Relaxed structures from a DFT study of As on O's site in HfZrO4 (P21)

They can include metastable forms and reference structures, such as a clean host or a free molecule. Learned potentials proposed many of the starting structures, and made any amorphous part.

A periodic cell (AsHf16O63Zr16, charge +7), relaxed in DD-RSH-CAM:
96
Lattice="-0.0046 0 10.5321 10.0993 0 5.2652 -0.0023 10.1551 5.266" pbc="T T T"
O 2.136 0.751 1.839
Zr 1.297 2.753 2.418
O 2.863 3.401 3.421
O 5.047 1.278 3.831
O 0.031 6.188 3.767
O 0.173 3.662 3.984
O 2.116 0.824 4.358
Hf 3.881 2.613 5.143
Hf 1.14 4.995 5.296
O 2.172 3.274 5.964
O 7.297 3.417 6.019
O 2.355 8.244 6.082
O 4.824 1.232 6.396
O 4.877 6.326 6.412
O 4.856 3.788 6.628
O 2.289 5.649 6.938
O 7.218 0.903 7.039
O 7.28 5.903 7.07
O 0.277 9.205 7.104
O 2.294 0.904 7.27
Zr 1.156 2.628 7.722
Zr 6.23 2.574 7.694
Zr 1.411 7.215 7.709
Zr 6.25 7.555 7.728
Zr 8.834 4.942 7.926
Zr 4.047 10.147 7.911
Zr 3.927 5.033 8.015
Zr 3.965 0.039 8.087
O 10.064 1.22 8.259
As 1.183 10.075 8.397
O 7.853 3.287 8.648
O 2.458 8.811 8.572
O 2.8 3.423 8.68
O 7.656 8.493 8.835
O 5.286 1.283 9.071
O 5.157 6.348 9.103
O 0.077 6.454 9.053
O 0.151 3.878 9.204
O 0.154 1.236 9.27
O 5.213 3.822 9.265
O 5.007 8.908 9.341
O 2.621 6.201 9.448
O 7.772 5.813 9.627
O 0.112 9.236 9.587
O 7.902 0.734 9.74
O 2.954 0.832 9.807
Hf 3.898 2.555 10.315
Hf 8.731 7.428 10.339
Hf 8.841 2.501 10.357
Hf 3.884 7.573 10.438
Hf 6.216 5.02 10.639
Hf 1.198 5.079 10.562
Hf 6.2 10.153 10.661
O 2.274 3.372 11.247
O 7.259 3.292 11.252
Hf 1.188 10.007 11.26
O 2.336 8.353 11.475
O 7.555 8.667 11.528
O 4.878 1.258 11.709
O 4.888 6.326 11.689
O 10.024 6.448 11.672
O 9.886 1.266 11.81
O 4.916 3.788 11.929
O 9.891 3.871 11.861
O 4.988 8.854 11.971
O 2.276 5.784 12.243
O 7.349 5.997 12.214
O 7.221 0.757 12.446
Zr 6.229 2.518 12.992
Zr 6.222 7.563 13.006
Zr 1.27 7.342 13.144
Zr 8.896 5.16 13.242
Zr 8.499 9.924 13.232
Zr 3.907 5.043 13.261
O 7.857 3.417 13.848
O 7.834 8.267 14.052
O 2.573 8.686 14.119
O 5.196 6.315 14.312
O 5.218 3.802 14.583
O 5.193 8.865 14.591
O 2.65 6.067 14.774
O 7.769 0.941 15.02
O 7.873 5.851 15.005
Hf 8.818 2.662 15.446
Hf 3.914 7.544 15.581
Hf 8.888 7.542 15.736
Hf 1.471 9.796 15.656
Hf 6.246 5.077 15.902
Hf 6.277 10.132 15.971
O 7.322 8.425 16.621
O 9.982 6.234 16.934
O 9.924 3.649 17.08
O 4.94 8.858 17.227
O 9.979 8.755 17.506
Zr 8.831 10.119 18.733
O 10.066 8.759 20.093

A periodic cell (AsHf16O63Zr16, charge +6, net moment 1 μB), relaxed in DD-RSH-CAM:
96
Lattice="-0.0046 0 10.5321 10.0993 0 5.2652 -0.0023 10.1551 5.266" pbc="T T T"
O 2.135 0.83 1.746
Zr 1.299 2.794 2.417
O -0.001 1.257 3.114
O 2.887 3.366 3.407
O 0.056 6.207 3.812
O 5.064 1.293 3.861
O 0.175 3.699 4
O 2.293 0.629 4.25
Hf 3.897 2.64 5.146
Hf 1.129 5.033 5.338
Hf 6.206 0.043 5.414
O 2.161 3.26 5.941
O 7.258 3.383 5.988
O 2.277 8.291 6.124
O 4.812 1.267 6.424
O 4.861 6.346 6.447
O 4.855 3.815 6.637
O 0.03 9.497 6.783
O 2.27 5.639 7.016
O 7.202 0.92 7.067
O 7.239 5.867 7.127
O 2.261 0.841 7.223
Zr 1.166 2.608 7.709
Zr 6.221 2.6 7.71
Zr 6.242 7.586 7.736
Zr 1.506 7.229 7.838
Zr 8.841 4.983 7.972
Zr 4.03 10.116 7.994
Zr 3.954 0.053 8.082
Zr 3.935 5.035 8.053
As 1.13 10.088 8.211
O 2.84 3.346 8.629
O 7.857 3.301 8.642
O 2.944 8.412 8.64
O 7.772 8.433 8.748
O 5.286 1.295 9.087
O 0.109 6.438 9.102
O 5.182 6.355 9.131
O 0.158 1.233 9.206
O 0.161 3.865 9.216
O 5.215 3.832 9.29
O 5.223 8.932 9.332
O 0.05 9.139 9.501
O 2.653 6.051 9.557
O 7.81 5.828 9.71
O 7.888 0.74 9.752
O 2.947 0.839 9.773
Hf 3.891 2.554 10.327
Hf 8.78 7.477 10.347
Hf 8.838 2.513 10.353
Hf 3.897 7.627 10.358
Hf 1.157 5.084 10.614
Hf 6.206 5.046 10.675
Hf 1.198 9.991 11.131
O 7.242 3.287 11.248
O 2.254 3.377 11.224
O 2.283 8.304 11.432
O 7.484 8.644 11.495
O 4.859 1.261 11.734
O 9.91 1.263 11.728
O 4.847 6.329 11.715
O 10.02 6.49 11.731
O 4.898 3.8 11.942
O 9.886 3.876 11.88
O 4.929 8.878 11.941
O 7.295 5.952 12.293
O 7.218 0.765 12.443
O 2.178 5.729 12.365
Zr 6.208 2.535 12.986
Zr 6.165 7.568 12.988
Zr 1.207 7.414 13.128
Zr 8.462 9.919 13.244
Zr 3.889 5.073 13.288
Zr 8.909 5.175 13.259
O 7.865 3.397 13.835
O 7.804 8.233 14.017
O 2.601 8.656 14.118
O 5.186 6.347 14.349
O 5.223 3.83 14.585
O 5.178 8.885 14.583
O 0.035 8.729 14.692
O 2.701 6.015 14.89
O 7.808 0.901 15.026
O 7.897 5.824 15.044
Hf 8.805 2.657 15.438
Hf 3.887 7.577 15.624
Hf 1.434 9.834 15.611
Hf 8.88 7.566 15.721
Hf 6.239 5.1 15.923
Hf 6.24 10.149 15.976
O 7.289 8.417 16.596
O 9.926 6.263 16.98
O 9.892 3.662 17.095
O 4.922 8.88 17.216
O 9.959 8.782 17.41
Zr 8.835 10.121 18.671

A periodic cell (AsHf16O63Zr16, charge +5), relaxed in DD-RSH-CAM:
96
Lattice="-0.0046 0 10.5321 10.0993 0 5.2652 -0.0023 10.1551 5.266" pbc="T T T"
O 2.124 0.906 1.661
Zr 1.287 2.78 2.431
O 0.118 1.189 3.244
O 2.877 3.365 3.391
O 0.077 6.22 3.819
O 5.198 1.286 3.868
O 0.17 3.707 4.012
O 2.673 0.719 4.388
Hf 3.845 2.541 5.115
Hf 6.254 0.041 5.432
Hf 1.127 5.057 5.357
O 2.156 3.27 5.937
O 7.25 3.352 5.976
O 2.207 8.34 6.125
O 4.838 1.257 6.442
O 4.851 6.348 6.461
O 4.853 3.799 6.652
O 2.268 5.651 7.038
O 7.216 0.901 7.104
O 7.225 5.858 7.139
O 2.225 0.798 7.192
Zr 1.173 2.59 7.688
Zr 6.216 2.59 7.713
Zr 6.213 7.597 7.738
Zr 1.546 7.228 7.926
As 1.103 10 7.905
Zr 8.841 4.997 7.988
Zr 3.944 0.06 8.051
Zr 3.941 5.023 8.053
Zr 4.024 10.139 8.1
O 2.842 3.332 8.618
O 7.86 3.304 8.636
O 3.077 8.31 8.633
O 7.793 8.407 8.716
O 0.17 1.224 9.135
O 5.277 1.294 9.097
O 0.119 6.405 9.135
O 0.164 3.844 9.231
O 5.201 6.341 9.151
O 5.21 3.824 9.306
O 5.277 8.931 9.355
O 2.659 6.019 9.586
O 2.946 0.859 9.725
O 7.834 5.818 9.741
O 7.851 0.773 9.766
Hf 3.882 2.56 10.337
Hf 8.791 7.489 10.338
Hf 8.834 2.535 10.366
Hf 3.916 7.627 10.379
Hf 1.148 5.08 10.633
Hf 6.193 0.003 10.732
Hf 6.202 5.049 10.688
Hf 1.22 10.032 10.938
O 2.252 3.399 11.232
O 7.237 3.3 11.252
O 2.251 8.323 11.359
O 7.469 8.6 11.491
O 9.934 1.272 11.651
O 4.842 6.317 11.733
O 4.838 1.272 11.763
O 10.013 6.533 11.764
O 4.89 3.809 11.948
O 9.882 3.888 11.892
O 4.915 8.867 11.946
O 10.002 9.764 11.864
O 7.272 5.92 12.327
O 7.229 0.785 12.43
O 2.175 5.765 12.38
Zr 6.202 2.552 12.989
Zr 6.143 7.555 12.997
Zr 1.169 7.467 13.079
Zr 3.872 5.079 13.311
Zr 8.906 5.175 13.283
Zr 8.456 9.917 13.349
O 7.874 3.373 13.841
O 7.744 8.219 14.03
O 2.6 8.644 14.097
O 5.171 6.35 14.373
O 5.197 3.813 14.59
O 0.041 8.72 14.63
O 5.143 8.891 14.596
O 9.989 9.049 14.808
O 2.721 5.99 14.943
O 7.868 0.854 15.041
O 7.882 5.797 15.05
Hf 8.808 2.632 15.441
Hf 1.422 9.868 15.504
Hf 3.858 7.593 15.655
Hf 8.86 7.577 15.74
Hf 6.216 5.076 15.931
O 7.264 8.44 16.611
O 9.908 6.265 17.003
O 9.884 3.65 17.111
O 4.887 8.893 17.228
O 9.974 8.817 17.373
Zr 8.84 10.108 18.611

A periodic cell (AsHf16O63Zr16, charge +4, net moment 1 μB), relaxed in DD-RSH-CAM:
96
Lattice="-0.0046 0 10.5321 10.0993 0 5.2652 -0.0023 10.1551 5.266" pbc="T T T"
O 0.078 1.31 1.185
Zr 1.118 2.818 2.412
As 1.826 0.074 3.011
O 2.863 3.225 3.356
O 0.434 1.19 3.735
O 0.134 6.311 3.834
O 5.321 1.328 3.943
O 0.16 3.791 4.03
O 2.781 0.584 4.453
O 7.963 0.701 4.604
Hf 3.901 2.593 5.135
Hf 1.179 5.057 5.409
Hf 6.272 0.013 5.512
O 2.201 3.286 5.98
O 7.233 3.265 5.965
O 2.202 8.415 5.989
O 4.879 6.33 6.431
O 4.848 1.272 6.482
O 4.856 3.811 6.653
O 7.24 5.796 7.121
O 2.201 5.853 7.111
O 2.208 0.776 7.206
O 7.275 0.783 7.192
Zr 6.226 2.576 7.725
Zr 1.121 7.521 7.652
Zr 6.307 7.527 7.704
Zr 1.165 2.575 7.752
Zr 3.864 5.092 8.036
Zr 4.405 10.125 8.042
Zr 8.876 5.091 8.056
O 2.841 8.609 8.524
O 2.835 3.338 8.642
O 7.914 3.28 8.623
O 7.903 8.33 8.616
O 0.128 6.327 9.049
O 0.152 1.244 9.057
O 5.241 1.276 9.123
O 5.181 6.371 9.084
O 0.168 3.798 9.317
O 5.221 3.834 9.297
O 5.305 8.884 9.349
O 0.183 8.881 9.392
O 2.781 5.982 9.726
O 8.002 0.767 9.813
O 7.841 5.84 9.768
O 2.827 0.781 9.909
Hf 3.871 2.558 10.341
Hf 8.874 2.581 10.393
Hf 3.881 7.63 10.39
Hf 8.861 7.589 10.355
Hf 1.168 5.116 10.624
Hf 6.189 5.097 10.676
Hf 1.105 10.077 10.982
O 2.204 3.322 11.261
O 7.255 3.313 11.263
O 2.223 8.347 11.304
O 7.24 8.377 11.285
O 4.866 1.278 11.745
O 9.865 1.281 11.744
O 9.919 6.338 11.7
O 4.832 6.368 11.705
O 4.878 3.821 11.927
O 9.924 3.814 11.932
O 9.877 8.865 11.917
O 4.884 8.903 11.983
O 2.146 5.74 12.429
O 7.21 5.818 12.414
O 7.136 0.713 12.488
Zr 6.244 2.604 12.993
Zr 1.196 7.532 13.041
Zr 6.214 7.597 13.007
Zr 3.847 5.065 13.306
Zr 8.874 5.058 13.3
Zr 8.859 10.084 13.311
Zr 3.89 10.151 13.367
O 7.912 3.265 13.896
O 2.816 8.409 13.921
O 7.89 8.394 13.889
O 5.178 6.345 14.339
O 5.195 3.827 14.57
O 0.125 8.837 14.577
O 5.215 8.887 14.61
O 7.863 5.848 15.031
O 2.801 5.852 15.023
Hf 8.926 2.518 15.623
Hf 3.85 7.59 15.612
Hf 8.91 7.571 15.62
Hf 1.108 10.064 15.791
Hf 6.22 5.059 15.918
Hf 6.295 10.138 15.914
O 7.321 8.397 16.514
O 9.938 6.368 16.958
O 9.851 3.877 17.157
O 4.997 8.839 17.192
O 9.95 8.873 17.307
Zr 8.833 10.142 18.607

A periodic cell (AsHf16O63Zr16, charge +3), relaxed in DD-RSH-CAM:
96
Lattice="-0.0046 0 10.5321 10.0993 0 5.2652 -0.0023 10.1551 5.266" pbc="T T T"
O 0.073 1.318 1.184
Zr 1.169 3.012 2.401
As 1.649 0.569 2.785
O 2.873 3.343 3.41
O 0.293 1.249 3.707
O 5.237 1.28 3.911
O 0.127 6.347 3.851
O 0.129 3.859 4.056
O 2.716 0.608 4.32
O 7.938 0.726 4.575
Hf 3.901 2.607 5.134
Hf 1.173 5.111 5.448
Hf 6.26 0.027 5.491
O 2.199 3.31 5.975
O 7.211 3.253 5.957
O 2.221 8.458 5.981
O 4.884 6.332 6.431
O 4.84 1.277 6.471
O 4.853 3.818 6.655
O 2.215 0.751 7.138
O 7.236 5.804 7.119
O 2.197 5.886 7.147
O 7.249 0.783 7.181
Zr 1.173 2.561 7.711
Zr 6.214 2.581 7.73
Zr 6.297 7.532 7.708
Zr 1.212 7.7 7.708
Zr 3.842 5.1 8.041
Zr 8.862 5.122 8.071
Zr 4.239 10.002 8.092
O 2.85 3.291 8.603
O 7.896 3.304 8.617
O 3.002 8.292 8.581
O 7.909 8.336 8.606
O 0.137 1.251 9.031
O 5.22 1.277 9.121
O 5.214 6.347 9.096
O 0.171 6.375 9.062
O 0.175 3.812 9.284
O 5.214 3.818 9.309
O 5.334 8.887 9.33
O 0.13 8.888 9.376
O 7.951 0.781 9.796
O 2.845 5.845 9.803
O 7.838 5.844 9.785
O 2.804 0.782 9.876
Hf 3.857 2.552 10.346
Hf 3.868 7.59 10.347
Hf 8.86 2.593 10.382
Hf 8.87 7.598 10.374
Hf 1.132 5.149 10.594
Hf 6.185 5.081 10.688
Hf 1.123 10.038 10.882
O 2.195 3.36 11.219
O 7.236 3.302 11.26
O 2.195 8.297 11.274
O 7.227 8.393 11.275
O 9.897 1.276 11.679
O 4.835 6.344 11.731
O 9.923 6.368 11.727
O 4.814 1.227 11.767
O 4.867 3.799 11.945
O 9.915 3.821 11.93
O 9.85 8.882 11.877
O 4.86 8.903 11.954
O 7.222 5.836 12.413
O 7.171 0.75 12.452
O 2.085 5.679 12.474
Zr 6.218 2.569 13.002
Zr 1.179 7.544 13.037
Zr 6.193 7.603 12.984
Zr 3.861 5.091 13.322
Zr 8.91 5.103 13.292
Zr 8.818 10.065 13.301
Zr 3.877 10.153 13.349
O 7.897 3.283 13.884
O 2.819 8.401 13.898
O 7.863 8.38 13.882
O 5.198 6.352 14.357
O 5.213 3.821 14.579
O 0.127 8.848 14.554
O 5.204 8.894 14.6
O 7.891 5.839 15.038
O 2.804 5.892 15.039
Hf 8.911 2.55 15.593
Hf 3.857 7.601 15.621
Hf 8.902 7.587 15.621
Hf 1.086 10.078 15.768
Hf 6.231 5.064 15.92
Hf 6.255 10.153 15.929
O 7.303 8.413 16.516
O 9.922 6.399 16.976
O 9.788 3.919 17.104
O 4.976 8.832 17.196
O 9.949 8.886 17.282
Zr 8.839 10.143 18.571

A periodic cell (AsHf16O63Zr16, charge +2, net moment 1 μB), relaxed in DD-RSH-CAM:
96
Lattice="-0.0046 0 10.5321 10.0993 0 5.2652 -0.0023 10.1551 5.266" pbc="T T T"
Zr 1.118 2.9 2.461
As 1.84 0.479 2.749
O 2.848 3.331 3.411
O 0.219 1.314 3.835
O 5.269 1.289 3.923
O 0.146 6.357 3.854
O 0.131 3.877 4.067
O 2.738 0.606 4.365
O 2.825 5.863 4.523
O 7.936 0.708 4.577
Hf 3.9 2.59 5.131
Hf 6.268 0.006 5.511
Hf 1.185 5.107 5.46
O 7.206 3.243 5.961
O 2.199 3.294 5.987
O 2.192 8.413 5.962
O 10.057 1.316 6.44
O 4.884 6.313 6.438
O 4.837 1.261 6.472
O 4.854 3.798 6.671
O 2.197 0.748 7.149
O 7.238 5.783 7.13
O 7.261 0.763 7.199
O 2.2 5.862 7.163
Zr 1.171 2.552 7.73
Zr 6.22 2.555 7.745
Zr 6.302 7.51 7.724
Zr 1.229 7.7 7.725
Zr 3.846 5.085 8.06
Zr 8.88 5.124 8.079
Zr 4.317 10.008 8.074
O 2.843 3.277 8.627
O 7.901 3.296 8.617
O 3.031 8.228 8.582
O 7.924 8.309 8.604
O 0.14 1.248 9.056
O 5.199 1.259 9.112
O 5.227 6.315 9.103
O 0.184 6.36 9.077
O 0.171 3.802 9.307
O 5.212 3.792 9.327
O 5.346 8.847 9.375
O 0.124 8.874 9.384
O 7.928 0.775 9.812
O 2.857 5.809 9.825
O 7.853 5.832 9.795
O 2.788 0.763 9.899
Hf 3.843 2.534 10.369
Hf 8.893 2.567 10.372
Hf 3.867 7.583 10.362
Hf 8.881 7.59 10.383
Hf 1.144 5.12 10.632
Hf 6.195 5.063 10.696
Hf 1.091 10.08 10.847
O 2.181 3.328 11.268
O 7.239 3.281 11.26
O 2.195 8.334 11.261
O 7.229 8.361 11.272
O 4.855 1.226 11.742
O 9.867 1.271 11.738
O 4.856 6.331 11.733
O 9.929 6.359 11.736
O 9.927 3.815 11.942
O 9.845 8.879 11.885
O 4.863 3.788 11.957
O 4.872 8.891 11.982
O 7.236 5.816 12.424
O 7.158 0.71 12.475
O 2.126 5.748 12.458
Zr 6.235 2.562 12.998
Zr 1.181 7.566 13.016
Zr 6.224 7.6 13.001
Zr 3.854 5.082 13.32
Zr 8.923 5.093 13.303
Zr 3.864 10.139 13.347
Zr 8.91 10.128 13.322
O 7.901 3.275 13.882
O 2.826 8.381 13.896
O 7.879 8.395 13.883
O 5.201 6.341 14.36
O 5.204 3.814 14.587
O 0.127 8.86 14.559
O 5.2 8.88 14.608
O 7.887 5.829 15.043
Hf 8.904 2.537 15.614
Hf 3.857 7.588 15.626
Hf 8.9 7.581 15.614
Hf 1.054 10.084 15.802
Hf 6.225 5.052 15.928
Hf 6.263 10.131 15.918
O 7.304 8.385 16.521
O 9.921 6.386 16.985
O 9.805 3.901 17.14
O 4.989 8.802 17.189
O 9.943 8.889 17.268
Zr 8.843 10.138 18.581

A periodic cell (AsHf16O63Zr16, charge +1), relaxed in DD-RSH-CAM:
96
Lattice="-0.0046 0 10.5321 10.0993 0 5.2652 -0.0023 10.1551 5.266" pbc="T T T"
As 1.807 0.349 2.394
Zr 1.151 2.86 2.409
O 2.844 3.312 3.39
O 0.605 1.131 3.598
O 0.145 6.316 3.839
O 5.36 1.304 3.937
O 0.138 3.782 4.072
O 7.919 0.698 4.539
O 2.827 5.854 4.536
O 3.052 0.662 4.722
Hf 3.882 2.536 5.147
Hf 1.176 5.086 5.445
Hf 6.274 0.012 5.521
O 2.161 8.38 5.915
O 2.205 3.301 5.994
O 7.208 3.274 5.971
O 9.831 1.354 6.388
O 4.879 6.353 6.447
O 4.892 1.302 6.546
O 4.871 3.83 6.696
O 7.232 5.813 7.141
O 2.183 0.718 7.237
O 7.241 0.736 7.216
O 2.19 5.837 7.162
Zr 1.178 2.546 7.704
Zr 6.253 7.552 7.723
Zr 1.231 7.706 7.687
Zr 6.204 2.561 7.754
Zr 3.839 5.084 8.067
Zr 8.871 5.104 8.064
Zr 4.21 10.078 8.214
O 2.857 3.257 8.615
O 7.911 3.283 8.611
O 3.029 8.149 8.606
O 7.903 8.326 8.591
O 0.095 1.26 8.995
O 5.239 6.318 9.114
O 0.192 6.377 9.083
O 5.219 1.266 9.167
O 0.165 3.815 9.303
O 5.214 3.793 9.339
O 0.166 8.888 9.332
O 5.323 8.848 9.403
O 8.013 0.787 9.779
O 2.88 5.766 9.848
O 7.861 5.803 9.802
O 2.775 0.758 9.91
Hf 3.843 2.527 10.381
Hf 8.839 2.598 10.411
Hf 3.875 7.57 10.377
Hf 8.873 7.581 10.359
Hf 1.136 5.134 10.635
Hf 6.267 0.009 10.684
Hf 6.18 5.089 10.699
Hf 1.269 10.109 10.744
O 2.173 3.326 11.232
O 7.216 3.317 11.255
O 2.202 8.304 11.253
O 7.203 8.334 11.253
O 9.999 1.307 11.575
O 9.931 6.353 11.726
O 4.859 1.253 11.795
O 4.853 6.341 11.758
O 9.764 8.85 11.819
O 4.848 3.81 11.957
O 9.905 3.824 11.952
O 4.876 8.904 12.006
O 7.253 0.813 12.4
O 7.233 5.832 12.428
O 2.122 5.748 12.462
Zr 6.205 2.591 13.008
Zr 1.171 7.587 13.005
Zr 6.224 7.612 13.013
Zr 3.844 5.092 13.342
Zr 8.922 5.123 13.312
Zr 8.924 10.119 13.259
Zr 3.87 10.145 13.369
O 7.87 3.329 13.861
O 2.855 8.355 13.872
O 7.894 8.396 13.872
O 5.202 6.353 14.373
O 0.123 8.832 14.521
O 5.194 3.822 14.593
O 5.21 8.894 14.642
O 7.889 5.862 15.058
Hf 8.856 2.561 15.576
Hf 3.842 7.613 15.634
Hf 8.93 7.636 15.611
Hf 0.975 10.152 15.782
Hf 6.214 5.075 15.935
O 7.312 8.436 16.531
O 9.914 6.411 16.98
O 9.843 3.925 17.149
O 4.966 8.881 17.247
O 9.973 8.919 17.215
Zr 8.855 10.109 18.523

A periodic cell (AsHf16O63Zr16, net moment 1 μB), relaxed in DD-RSH-CAM:
96
Lattice="-0.0046 0 10.5321 10.0993 0 5.2652 -0.0023 10.1551 5.266" pbc="T T T"
As 2.02 0.396 2.263
Zr 1.099 2.781 2.484
O 2.825 3.323 3.396
O 0.162 6.367 3.837
O 0.159 1.37 3.86
O 5.376 1.314 3.953
O 0.135 3.882 4.077
O 2.853 5.822 4.534
O 7.944 0.691 4.556
O 2.976 0.694 4.655
Hf 3.871 2.532 5.125
Hf 1.208 0.016 5.447
Hf 6.291 0.008 5.531
Hf 1.184 5.116 5.455
O 2.107 8.254 5.844
O 2.193 3.292 5.992
O 7.202 3.258 5.964
O 9.858 1.347 6.411
O 4.882 6.328 6.435
O 4.879 1.283 6.525
O 4.87 3.812 6.703
O 7.233 5.787 7.141
O 2.167 0.739 7.211
O 7.252 0.748 7.217
O 2.19 5.822 7.18
Zr 1.173 2.559 7.721
Zr 6.279 7.526 7.719
Zr 1.254 7.729 7.68
Zr 6.209 2.549 7.766
Zr 8.98 0.035 8.033
Zr 3.845 5.078 8.073
Zr 8.896 5.122 8.075
Zr 4.326 10.057 8.18
O 2.847 3.261 8.632
O 7.903 3.304 8.61
O 3.039 8.142 8.597
O 7.919 8.312 8.579
O 0.114 1.28 9.042
O 5.188 1.257 9.137
O 5.242 6.298 9.102
O 0.201 6.392 9.086
O 0.166 3.826 9.316
O 0.177 8.929 9.313
O 5.203 3.779 9.352
O 5.349 8.816 9.428
O 7.906 0.774 9.809
O 7.868 5.828 9.802
O 2.777 0.741 9.873
O 2.881 5.758 9.858
Hf 3.827 2.515 10.391
Hf 8.908 2.557 10.363
Hf 3.869 7.571 10.378
Hf 8.889 7.602 10.357
Hf 1.149 5.113 10.663
Hf 6.203 5.063 10.697
O 7.229 3.288 11.25
O 2.196 8.358 11.222
O 2.161 3.311 11.271
O 7.224 8.333 11.261
O 9.915 1.29 11.711
O 4.875 6.331 11.74
O 9.924 6.368 11.73
O 4.892 1.254 11.761
O 9.792 8.891 11.826
O 4.851 3.798 11.961
O 9.923 3.831 11.95
O 4.888 8.895 12.003
O 2.147 5.801 12.447
O 7.239 5.812 12.434
O 7.198 0.736 12.455
Zr 6.238 2.583 12.988
Zr 1.173 7.616 12.97
Zr 6.246 7.611 13.011
Zr 3.842 5.08 13.328
Zr 8.939 5.125 13.312
Zr 3.855 10.146 13.342
O 7.894 3.31 13.866
O 2.857 8.351 13.851
O 7.912 8.397 13.873
O 5.208 6.343 14.358
O 0.122 8.86 14.491
O 5.194 3.817 14.585
O 5.205 8.884 14.622
O 7.897 5.848 15.058
Hf 8.872 2.561 15.601
Hf 3.848 7.587 15.616
Hf 8.934 7.64 15.591
Hf 0.983 10.137 15.776
Hf 6.218 5.056 15.931
Hf 6.252 10.142 15.934
O 7.296 8.383 16.51
O 9.916 6.402 16.98
O 9.84 3.903 17.171
O 4.965 8.836 17.226
O 9.949 8.92 17.18
Zr 8.867 10.14 18.528

A periodic cell (AsHf16O63Zr16, charge -1), relaxed in DD-RSH-CAM:
96
Lattice="-0.0046 0 10.5321 10.0993 0 5.2652 -0.0023 10.1551 5.266" pbc="T T T"
As 1.924 0.325 2.277
Zr 1.11 2.727 2.508
O 2.841 3.295 3.392
O 0.168 6.373 3.835
O 5.363 1.312 3.935
O 0.082 1.416 3.917
O 0.142 3.89 4.087
O 7.935 0.706 4.541
O 2.867 5.797 4.537
O 3.05 0.7 4.756
Hf 3.883 2.529 5.139
Hf 1.225 0.031 5.389
Hf 6.289 0.009 5.511
Hf 1.187 5.122 5.457
O 2.084 8.178 5.813
O 2.195 3.291 5.99
O 7.215 3.269 5.971
O 9.857 1.346 6.397
O 4.879 6.332 6.438
O 4.913 1.294 6.537
O 4.884 3.815 6.72
O 2.154 0.734 7.204
O 7.273 0.744 7.202
O 2.182 5.797 7.191
O 7.238 5.806 7.15
Zr 1.177 2.551 7.717
Zr 6.259 7.553 7.723
Zr 1.242 7.731 7.675
Zr 6.229 2.538 7.776
Zr 9.023 0.039 8.028
Zr 3.859 0.003 8.055
Zr 3.843 5.08 8.081
Zr 8.905 5.119 8.077
Zr 4.235 10.072 8.171
O 2.849 3.263 8.63
O 7.9 3.322 8.621
O 3.047 8.097 8.583
O 7.91 8.324 8.576
O 0.12 1.289 9.045
O 5.195 1.261 9.132
O 5.248 6.3 9.105
O 0.199 6.391 9.093
O 0.169 3.829 9.322
O 0.134 8.913 9.338
O 5.199 3.781 9.365
O 5.327 8.831 9.403
O 2.8 0.752 9.803
O 7.875 0.784 9.806
O 7.876 5.825 9.81
O 2.887 5.746 9.87
Hf 8.897 7.613 10.349
Hf 3.827 2.514 10.391
Hf 8.903 2.565 10.382
Hf 3.872 7.574 10.374
Hf 1.154 5.103 10.68
Hf 6.207 5.065 10.702
O 7.21 8.326 11.241
O 2.19 8.359 11.199
O 2.167 3.307 11.276
O 7.211 3.296 11.258
O 9.918 1.29 11.719
O 4.874 6.331 11.739
O 9.916 6.362 11.733
O 4.887 1.26 11.757
O 9.772 8.876 11.812
O 4.848 3.799 11.972
O 9.922 3.83 11.957
O 4.885 8.896 11.986
O 7.21 0.747 12.445
O 7.238 5.814 12.442
O 2.156 5.814 12.45
Zr 6.234 2.575 12.997
Zr 1.168 7.634 12.96
Zr 6.248 7.62 13.004
Zr 3.843 5.075 13.329
Zr 8.94 5.128 13.318
O 2.857 8.355 13.84
O 7.897 3.31 13.863
O 7.905 8.385 13.868
O 5.209 6.348 14.357
O 0.123 8.861 14.477
O 5.206 3.823 14.594
O 5.202 8.89 14.61
O 7.895 5.839 15.065
Hf 8.881 2.56 15.604
Hf 3.851 7.585 15.609
Hf 8.919 7.638 15.601
Hf 1.051 10.136 15.758
Hf 6.221 5.059 15.946
Hf 6.242 10.151 15.935
O 7.275 8.384 16.509
O 9.916 6.398 16.984
O 9.854 3.891 17.188
O 4.935 8.845 17.22
O 9.945 8.924 17.17
Zr 8.883 10.151 18.524
